Relaxed structures from a DFT study of a Ge vacancy near the interface of pseudomorphic Si0.75Ge0.25 on Si(001)

They can include metastable forms and reference structures, such as a clean host or a free molecule. Learned potentials proposed many of the starting structures, and made any amorphous part.

A periodic cell (Ge59Si420, charge -2), relaxed in HSE06:
479
Lattice="12.174 12.174 0 -12.174 12.174 0 0 0 32.9198" pbc="T T T"
Si -0.605 1.856 0.695
Ge -1.826 5.474 0.718
Si 1.834 6.683 0.71
Si -6.7 7.925 0.713
Si 5.473 7.929 0.709
Ge -3.051 9.136 0.717
Ge 9.126 9.139 0.72
Ge 0.633 10.309 0.693
Si -7.901 11.566 0.719
Si 4.274 11.566 0.718
Si -4.256 12.776 0.691
Si 7.922 12.775 0.691
Si -0.605 14.034 0.698
Si -9.132 15.206 0.713
Si 3.041 15.206 0.714
Si -5.491 16.465 0.693
Si 6.685 16.462 0.695
Ge -1.825 17.654 0.722
Si 1.834 18.859 0.714
Ge 0.634 22.484 0.695
Ge 0.023 0.03 2.096
Si -1.194 3.633 2.113
Si 2.414 4.851 2.065
Si -6.057 6.109 2.064
Si 6.114 6.115 2.06
Si -2.416 7.31 2.126
Si 1.239 8.478 2.112
Si -7.311 9.74 2.093
Si 4.865 9.742 2.093
Si -3.699 10.982 2.092
Si 8.483 10.987 2.098
Ge 0.019 12.202 2.093
Si -8.506 13.392 2.086
Si 3.669 13.391 2.085
Ge -4.856 14.623 2.09
Ge 7.324 14.62 2.093
Si -1.194 15.815 2.118
Si 2.414 17.025 2.067
Si -2.411 19.491 2.132
Si 1.24 20.656 2.117
Ge 4.258 5.499 3.447
Ge 4.257 17.671 3.449
Si -4.253 18.891 3.445
Si -2.993 3.028 3.494
Si 0.614 4.275 3.47
Si -4.249 6.706 3.453
Si -0.584 7.893 3.482
Si -9.126 9.141 3.478
Si 3.048 9.138 3.473
Si -5.498 10.355 3.469
Si 6.681 10.36 3.468
Ge -1.863 11.572 3.505
Ge 10.32 11.574 3.516
Si -10.298 12.788 3.479
Si 1.874 12.788 3.474
Si -6.697 13.973 3.472
Si 5.48 13.972 3.47
Si -3 15.211 3.489
Si 0.615 16.462 3.478
Si -0.579 20.078 3.494
Si -4.87 8.517 4.797
Si 7.312 8.527 4.798
Si -1.19 9.709 4.833
Si -9.691 10.981 4.84
Si 2.478 10.979 4.832
Ge 1.227 2.439 4.887
Ge -3.613 4.876 4.88
Si 0.017 6.079 4.867
Si 3.621 7.324 4.851
Si -6.077 12.179 4.85
Si 6.104 12.182 4.852
Si -2.448 13.423 4.906
Si 9.746 13.424 4.923
Ge 1.22 14.612 4.88
Ge -7.293 15.804 4.892
Ge 4.886 15.801 4.891
Ge -3.627 17.063 4.868
Si 0.025 18.27 4.883
Si 3.62 19.497 4.852
Si -1.175 21.895 4.855
Si 1.832 6.684 6.236
Ge -6.686 7.885 6.217
Ge 5.495 7.894 6.211
Ge -3.028 9.078 6.208
Ge 0.628 10.374 6.231
Si -7.9 11.625 6.221
Si 4.273 11.624 6.211
Si -4.28 12.82 6.237
Si 7.906 12.819 6.242
Ge -3.021 21.262 6.219
Si -0.609 1.827 6.311
Si 3.046 3.052 6.308
Si -1.754 5.452 6.289
Si -0.632 14.006 6.283
Si 3.042 15.229 6.298
Si -5.452 16.432 6.279
Si 6.728 16.424 6.283
Si -1.774 17.652 6.271
Si 1.841 18.885 6.261
Ge 0.647 22.56 6.262
Si 2.444 4.886 7.641
Si -2.44 7.245 7.628
Si 1.218 8.502 7.591
Ge -7.282 9.786 7.614
Ge 4.897 9.795 7.612
Ge -3.627 10.973 7.621
Ge 8.57 10.986 7.638
Si -8.493 13.408 7.649
Si 3.671 13.405 7.635
Si -4.868 14.616 7.638
Si 7.334 14.616 7.646
Si 2.439 17.058 7.635
Si -6.078 18.239 7.634
Si 6.092 18.225 7.636
Si -2.428 19.437 7.644
Si 1.253 20.71 7.643
Si -1.152 3.646 7.699
Si -12.119 12.222 7.703
Si 0.005 12.207 7.656
Si -1.208 15.831 7.652
Si -3.008 3.027 9.027
Si 4.278 5.453 8.99
Si -4.257 6.645 8.986
Ge -0.61 7.915 9.013
Ge 3.016 9.149 9.01
Si -5.457 10.357 9.008
Si 6.732 10.362 9.016
Si -1.796 11.58 9.036
Si 1.841 12.813 9.001
Si -6.681 14.035 9.017
Si 5.496 14.033 8.997
Si -3.041 15.208 9.005
Si 0.622 16.449 9.012
Si 4.269 17.623 8.998
Si -4.253 18.829 8.988
Ge -0.593 20.112 9.036
Si 0.696 4.234 9.087
Ge -9.129 9.216 9.089
Si 10.413 11.586 9.053
Si -10.281 12.827 9.072
Si -3.673 4.842 10.368
Si 0.044 6.077 10.395
Ge 3.669 7.273 10.415
Ge -4.858 8.499 10.382
Ge 7.341 8.513 10.395
Si -1.221 9.763 10.42
Si 2.384 10.994 10.382
Ge -6.078 12.173 10.396
Ge 6.149 12.209 10.396
Si -2.455 13.387 10.38
Si 9.802 13.396 10.41
Si 1.251 14.633 10.37
Si -7.319 15.843 10.396
Si 4.872 15.823 10.393
Si -3.688 17.017 10.363
Si 0.034 18.253 10.404
Ge 3.668 19.445 10.419
Si 1.436 2.462 10.512
Si -9.658 11.086 10.524
Si -1.162 21.968 10.456
Ge -1.838 5.507 11.749
Ge -0.597 13.975 11.747
Si -5.488 16.41 11.744
Ge -1.859 17.681 11.739
Ge -0.484 1.798 11.784
Si 1.815 6.68 11.802
Si -6.673 7.866 11.806
Si 5.515 7.87 11.804
Si -3.043 9.169 11.789
Si 9.175 9.176 11.794
Si 0.608 10.35 11.774
Ge 4.237 11.583 11.769
Si -4.254 12.822 11.782
Si 7.999 12.808 11.804
Si 3.042 15.233 11.765
Si 6.696 16.426 11.762
Si 1.814 18.855 11.806
Si 0.684 22.566 11.813
Ge -7.864 11.84 12.042
Si -8.892 15.134 12.003
Si 2.471 4.867 13.128
Si -2.482 7.34 13.143
Si 1.246 8.533 13.124
Si -3.685 10.98 13.149
Si -5.204 14.517 13.118
Si 7.336 14.627 13.134
Si -2.479 19.511 13.147
Si 1.258 20.71 13.142
Ge -1.188 3.658 13.191
Ge -7.293 9.724 13.154
Ge 4.909 9.718 13.188
Si 8.617 10.996 13.175
Si -0.008 12.136 13.164
Si -11.925 12.209 13.239
Si 3.607 13.417 13.151
Ge -1.345 15.794 13.183
Si 2.404 17.027 13.157
Si -6.095 18.214 13.154
Si 6.083 18.224 13.162
Si -7.567 13.761 13.945
Si -3.067 3.076 14.542
Si 0.685 4.249 14.53
Si 4.245 5.468 14.536
Si -4.281 6.703 14.529
Ge -0.619 7.947 14.511
Si 6.78 10.37 14.548
Si -1.854 11.555 14.505
Si 10.486 11.598 14.518
Si 1.814 12.745 14.513
Ge 5.478 14.002 14.525
Si -3.304 15.175 14.473
Si 0.567 16.407 14.507
Si 4.236 17.644 14.527
Si -4.286 18.864 14.515
Ge -0.618 20.124 14.508
Si 3.031 9.108 14.551
Si -5.482 10.365 14.562
Si -9.979 12.857 14.56
Si 3.038 21.295 14.561
Si -6.318 12.259 15.689
Si -7.426 15.649 15.691
Ge 1.234 2.393 15.934
Si -3.668 4.889 15.905
Ge 0.021 6.064 15.921
Si 3.655 7.291 15.901
Si -4.876 8.529 15.896
Si 7.309 8.515 15.894
Si -1.249 9.775 15.913
Si 2.422 10.94 15.895
Si -9.748 10.951 15.921
Si 6.085 12.146 15.92
Ge -2.545 13.392 15.877
Ge 9.727 13.391 15.911
Ge 1.19 14.584 15.908
Si 4.856 15.851 15.919
Si -3.733 17.015 15.871
Ge -0.015 18.232 15.921
Si 3.641 19.467 15.903
Si -1.223 21.951 15.925
Si -5.608 16.349 17.134
Si -4.466 12.766 17.16
Si -0.623 1.829 17.318
Si 3.067 3.072 17.287
Si -1.854 5.467 17.29
Si 1.859 6.705 17.305
Si -6.703 7.911 17.261
Si 5.473 7.912 17.253
Si -3.066 9.129 17.269
Si 9.123 9.127 17.263
Si 0.588 10.358 17.263
Si -7.917 11.533 17.259
Si 4.244 11.547 17.261
Si 7.879 12.763 17.296
Si -0.681 13.994 17.28
Si 3.049 15.219 17.287
Si 6.687 16.445 17.272
Si -1.904 17.609 17.258
Si 1.841 18.863 17.296
Si 0.603 22.524 17.278
Si -2.448 7.308 18.635
Si 1.207 8.534 18.633
Si -7.319 9.728 18.635
Si 4.858 9.727 18.629
Si 8.505 10.938 18.643
Si -3.742 10.977 18.569
Si -0.04 12.174 18.627
Si -8.531 13.379 18.611
Si 3.643 13.379 18.628
Si -4.933 14.595 18.57
Si 7.288 14.609 18.634
Si -1.26 15.817 18.638
Si -6.131 18.2 18.556
Si 6.075 18.266 18.634
Si -2.461 19.457 18.614
Si 1.204 20.692 18.637
Si -1.237 3.653 18.659
Si 2.436 4.87 18.658
Si 12.162 12.166 18.65
Si 2.425 17.034 18.651
Si -4.306 18.834 19.944
Si 0.598 4.266 20.003
Si 4.257 5.481 19.999
Si -4.273 6.697 19.999
Si -0.62 7.914 19.992
Si 3.031 9.135 19.997
Si -5.501 10.335 19.995
Si 6.677 10.335 19.998
Si -1.894 11.566 19.95
Si 10.333 11.553 20.001
Si -10.351 12.784 19.991
Si 1.8 12.782 19.982
Si -6.72 13.992 19.983
Si 5.464 13.993 19.996
Si -3.104 15.197 19.96
Si 9.11 15.212 20.008
Si 0.581 16.428 19.99
Si 4.254 17.649 20.004
Si -0.631 20.067 19.981
Si 3.03 21.298 19.997
Si 7.279 8.49 21.333
Si -1.255 9.748 21.331
Si -6.104 12.17 21.349
Si -2.471 13.385 21.334
Si 1.197 14.605 21.35
Si -3.683 17.029 21.33
Si 1.206 2.432 21.355
Si -3.669 4.869 21.362
Si -0.012 6.091 21.361
Si 3.642 7.306 21.356
Si -4.883 8.519 21.361
Si -9.751 10.955 21.354
Si 2.417 10.962 21.351
Si 6.075 12.166 21.356
Si 9.723 13.381 21.36
Si -7.317 15.819 21.351
Si 4.858 15.82 21.36
Si -0.019 18.253 21.354
Si 3.637 19.475 21.361
Si -1.235 21.894 21.351
Si -0.62 1.822 22.716
Si 3.031 3.044 22.716
Si -1.838 5.477 22.72
Si 1.815 6.697 22.718
Si -6.71 7.91 22.721
Si 5.465 7.91 22.718
Si -3.057 9.127 22.719
Si 9.108 9.108 22.702
Si 0.579 10.352 22.699
Si -7.926 11.563 22.716
Si 4.244 11.567 22.715
Si -4.28 12.774 22.714
Si 7.899 12.773 22.721
Si -0.638 13.993 22.699
Si 3.025 15.215 22.714
Si -5.494 16.428 22.713
Si 6.683 16.43 22.724
Si -1.853 17.639 22.7
Si 1.809 18.864 22.717
Si 0.594 22.513 22.711
Si -1.228 3.649 24.079
Si 2.424 4.869 24.078
Si 6.075 6.081 24.077
Si -2.445 7.302 24.081
Si 1.199 8.528 24.069
Si -7.315 9.739 24.079
Si 4.858 9.74 24.075
Si 8.508 10.94 24.072
Si -3.664 10.954 24.08
Si -0.02 12.175 24.07
Si 12.161 12.167 24.075
Si -8.534 13.391 24.076
Si 3.638 13.392 24.077
Si -4.881 14.603 24.076
Si 7.295 14.602 24.081
Si -1.236 15.819 24.069
Si 2.42 17.04 24.078
Si 6.075 18.258 24.083
Si -2.45 19.465 24.07
Si 1.204 20.692 24.077
Si 0.599 4.26 25.441
Si 4.25 5.476 25.439
Si -4.27 6.692 25.442
Si -0.618 7.913 25.441
Si 3.029 9.134 25.432
Si -5.489 10.345 25.442
Si 6.684 10.344 25.44
Si -1.838 11.564 25.442
Si 10.335 11.557 25.436
Si -10.36 12.781 25.437
Si 1.809 12.784 25.434
Si -6.707 13.997 25.438
Si 5.466 13.997 25.439
Si -3.056 15.211 25.439
Si 9.122 15.212 25.442
Si 0.592 16.431 25.435
Si 4.248 17.649 25.44
Si -4.272 18.862 25.439
Si -0.624 20.08 25.435
Si 3.032 21.303 25.438
Si 1.21 2.434 26.802
Si -3.661 4.864 26.803
Si -0.007 6.087 26.803
Si 3.642 7.307 26.794
Si -4.875 8.519 26.803
Si 7.298 8.517 26.799
Si -1.224 9.739 26.803
Si -9.746 10.957 26.8
Si 2.426 10.96 26.797
Si -6.096 12.172 26.802
Si 6.078 12.171 26.801
Si -2.442 13.391 26.806
Si 9.732 13.386 26.802
Si 1.207 14.61 26.801
Si -7.312 15.823 26.8
Si 4.861 15.824 26.801
Si -3.662 17.036 26.802
Si -0.011 18.257 26.801
Si 3.643 19.478 26.799
Si -1.225 21.908 26.8
Si -0.614 1.826 28.165
Si 3.04 3.043 28.163
Si -1.834 5.473 28.164
Si 1.822 6.698 28.162
Si -6.702 7.908 28.159
Si 5.471 7.909 28.156
Si -3.049 9.132 28.166
Si 9.123 9.13 28.164
Si 0.605 10.349 28.162
Si -7.922 11.565 28.166
Si 4.252 11.566 28.164
Si -4.271 12.781 28.166
Si 7.903 12.78 28.164
Si -0.614 14.002 28.168
Si 3.037 15.217 28.163
Si -5.488 16.43 28.166
Si 6.686 16.43 28.166
Si -1.836 17.646 28.164
Si 1.819 18.87 28.161
Si 0.604 22.519 28.16
Si -1.22 3.652 29.532
Si 2.435 4.873 29.523
Si 6.076 6.084 29.523
Si -2.443 7.3 29.522
Si 1.219 8.525 29.525
Si -7.304 9.735 29.519
Si 4.87 9.735 29.517
Si -3.656 10.96 29.53
Si 8.518 10.959 29.527
Si -12.171 12.174 29.523
Si 0.003 12.175 29.525
Si -8.524 13.395 29.53
Si 3.649 13.395 29.529
Si -4.878 14.606 29.531
Si 7.296 14.604 29.529
Si -1.22 15.827 29.536
Si 2.434 17.046 29.524
Si 6.076 18.257 29.524
Si -2.443 19.474 29.521
Si 1.219 20.697 29.525
Si 0.615 4.264 30.888
Si 4.255 5.48 30.896
Si -4.273 6.696 30.882
Si -0.611 7.907 30.875
Si -9.121 9.124 30.888
Si 3.054 9.125 30.886
Si -5.485 10.349 30.887
Si 6.69 10.35 30.886
Si -1.823 11.575 30.886
Si 10.351 11.573 30.883
Si -10.347 12.782 30.891
Si 1.827 12.783 30.893
Si -6.701 14.001 30.901
Si 5.473 14.001 30.901
Si -3.051 15.215 30.893
Si 9.123 15.213 30.89
Si 0.615 16.439 30.891
Si 4.255 17.653 30.898
Si -4.273 18.871 30.882
Si -0.611 20.082 30.875
Si -3.677 4.867 32.238
Si 0.022 6.098 32.244
Si -4.899 8.515 32.242
Si 7.278 8.518 32.243
Si -1.219 9.736 32.219
Si -9.696 10.961 32.24
Si 2.478 10.961 32.24
Si -3.677 17.044 32.24
Si 0.023 18.274 32.247
Si -1.217 21.911 32.22
Si 1.223 2.438 32.254
Si 3.653 7.305 32.266
Si -6.086 12.172 32.26
Si 6.09 12.172 32.26
Si -2.428 13.396 32.262
Si 9.747 13.394 32.258
Si 1.223 14.613 32.255
Si -7.315 15.829 32.265
Si 4.86 15.828 32.266
Si 3.653 19.478 32.269
